Relaxed structures: Sr2SnS3Se

In Sr2SnS3Se, every S atom was replaced by O or Te. Each began in the structure of Sr2SnS3Se, and the atoms and the lattice relaxed within its symmetry.

Sr2SnS3Se (Ama2), relaxed in N12 (VASP):
{"group": "Ama2", "cell": {"a": 9.968, "b": 10.501, "c": 7.381}, "sites": [["S", "4b", 0.25, 0.4347, 0.7224], ["S", "8c", 0.0577, 0.2637, 0.1342], ["Se", "4b", 0.25, 0.0557, 0.7777], ["Sn", "4b", 0.25, 0.2683, 0.9422], ["Sr", "4a", 0, 0, 0.0025], ["Sr", "4b", 0.25, 0.1949, 0.4266]]}

Sr2SnS3Se (Ama2), relaxed in r2SCAN+rVV10 (our DFT code):
{"group": "Ama2", "cell": {"a": 9.983, "b": 10.457, "c": 7.425}, "sites": [["S", "4b", 0.25, 0.4383, 0.7229], ["S", "8c", 0.0549, 0.2684, 0.1334], ["Se", "4b", 0.25, 0.0567, 0.7781], ["Sn", "4b", 0.25, 0.2711, 0.9438], ["Sr", "4a", 0, 0, 0.9996], ["Sr", "4b", 0.25, 0.1977, 0.4285]]}

Sr2SnS3Se (Ama2), relaxed in PBEsol0+SOC (our DFT code):
{"group": "Ama2", "cell": {"a": 9.932, "b": 10.419, "c": 7.367}, "sites": [["S", "4b", 0.25, 0.4362, 0.7216], ["S", "8c", 0.0561, 0.2666, 0.1338], ["Se", "4b", 0.25, 0.0565, 0.7785], ["Sn", "4b", 0.25, 0.27, 0.9432], ["Sr", "4a", 0, 0, 0.0008], ["Sr", "4b", 0.25, 0.1969, 0.428]]}

Sr2SnO3Se (Ama2), unstable to distortion according to a learned potential, relaxed in PBEsol (our DFT code):
{"group": "Ama2", "cell": {"a": 8.172, "b": 10.768, "c": 6.427}, "sites": [["O", "4b", 0.25, 0.3742, 0.7485], ["O", "8c", 0.0674, 0.1988, 0.0969], ["Se", "4b", 0.25, 0.0401, 0.6363], ["Sn", "4b", 0.25, 0.2127, 0.8972], ["Sr", "4a", 0, 0, 0.2722], ["Sr", "4b", 0.25, 0.2946, 0.3918]]}

Sr2SnO3Se (Ama2), unstable to distortion according to a learned potential, relaxed in r2SCAN (our DFT code):
{"group": "Ama2", "cell": {"a": 8.214, "b": 10.859, "c": 6.475}, "sites": [["O", "4b", 0.25, 0.3725, 0.7494], ["O", "8c", 0.0687, 0.1984, 0.0945], ["Se", "4b", 0.25, 0.0419, 0.6398], ["Sn", "4b", 0.25, 0.2133, 0.8976], ["Sr", "4a", 0, 0, 0.2722], ["Sr", "4b", 0.25, 0.2951, 0.3917]]}

Sr2SnO3Se (Ama2), unstable to distortion according to a learned potential, relaxed in r2SCAN+rVV10 (our DFT code):
{"group": "Ama2", "cell": {"a": 8.139, "b": 10.826, "c": 6.446}, "sites": [["O", "4b", 0.25, 0.3734, 0.7495], ["O", "8c", 0.0667, 0.1995, 0.0943], ["Se", "4b", 0.25, 0.0412, 0.6404], ["Sn", "4b", 0.25, 0.2137, 0.8971], ["Sr", "4a", 0, 0, 0.2722], ["Sr", "4b", 0.25, 0.2952, 0.3921]]}

Sr2SnO3Se (Ama2), unstable to distortion according to a learned potential, relaxed in PBEsol0+SOC (our DFT code):
{"group": "Ama2", "cell": {"a": 8.119, "b": 10.746, "c": 6.401}, "sites": [["O", "4b", 0.25, 0.373, 0.7495], ["O", "8c", 0.0688, 0.1987, 0.0952], ["Se", "4b", 0.25, 0.0416, 0.6396], ["Sn", "4b", 0.25, 0.2135, 0.8973], ["Sr", "4a", 0, 0, 0.2711], ["Sr", "4b", 0.25, 0.2945, 0.3918]]}

Sr2SnTe3Se (Ama2), relaxed in PBEsol (our DFT code):
{"group": "Ama2", "cell": {"a": 10.996, "b": 11.215, "c": 7.81}, "sites": [["Se", "4b", 0.25, 0.074, 0.7967], ["Sn", "4b", 0.25, 0.2789, 0.9488], ["Sr", "4a", 0, 0, 0.9537], ["Sr", "4b", 0.25, 0.1895, 0.4465], ["Te", "4b", 0.25, 0.445, 0.6897], ["Te", "8c", 0.0462, 0.2765, 0.1522]]}

Sr2SnTe3Se (Ama2), relaxed in r2SCAN (our DFT code):
{"group": "Ama2", "cell": {"a": 11.159, "b": 11.456, "c": 7.93}, "sites": [["Se", "4b", 0.25, 0.0783, 0.7974], ["Sn", "4b", 0.25, 0.2778, 0.9475], ["Sr", "4a", 0, 0, 0.9528], ["Sr", "4b", 0.25, 0.1891, 0.4471], ["Te", "4b", 0.25, 0.4434, 0.6965], ["Te", "8c", 0.0502, 0.2775, 0.1492]]}

Sr2SnTe3Se (Ama2), relaxed in N12 (VASP):
{"group": "Ama2", "cell": {"a": 11.074, "b": 11.358, "c": 7.827}, "sites": [["Se", "4b", 0.25, 0.0763, 0.7968], ["Sn", "4b", 0.25, 0.2772, 0.9476], ["Sr", "4a", 0, 0, 0.9533], ["Sr", "4b", 0.25, 0.1896, 0.4466], ["Te", "4b", 0.25, 0.443, 0.6929], ["Te", "8c", 0.0494, 0.2746, 0.1514]]}

Sr2SnTe3Se (Ama2), relaxed in r2SCAN+rVV10 (our DFT code):
{"group": "Ama2", "cell": {"a": 11.054, "b": 11.307, "c": 7.904}, "sites": [["Se", "4b", 0.25, 0.0767, 0.7962], ["Sn", "4b", 0.25, 0.2782, 0.948], ["Sr", "4a", 0, 0, 0.9546], ["Sr", "4b", 0.25, 0.1903, 0.4469], ["Te", "4b", 0.25, 0.4454, 0.6969], ["Te", "8c", 0.0481, 0.2794, 0.1486]]}

Sr2SnTe3Se (Ama2), relaxed in PBEsol0+SOC (our DFT code):
{"group": "Ama2", "cell": {"a": 10.977, "b": 11.262, "c": 7.827}, "sites": [["Se", "4b", 0.25, 0.0765, 0.7968], ["Sn", "4b", 0.25, 0.2775, 0.9475], ["Sr", "4a", 0, 0, 0.9541], ["Sr", "4b", 0.25, 0.1896, 0.447], ["Te", "4b", 0.25, 0.4438, 0.6956], ["Te", "8c", 0.0486, 0.2772, 0.1494]]}
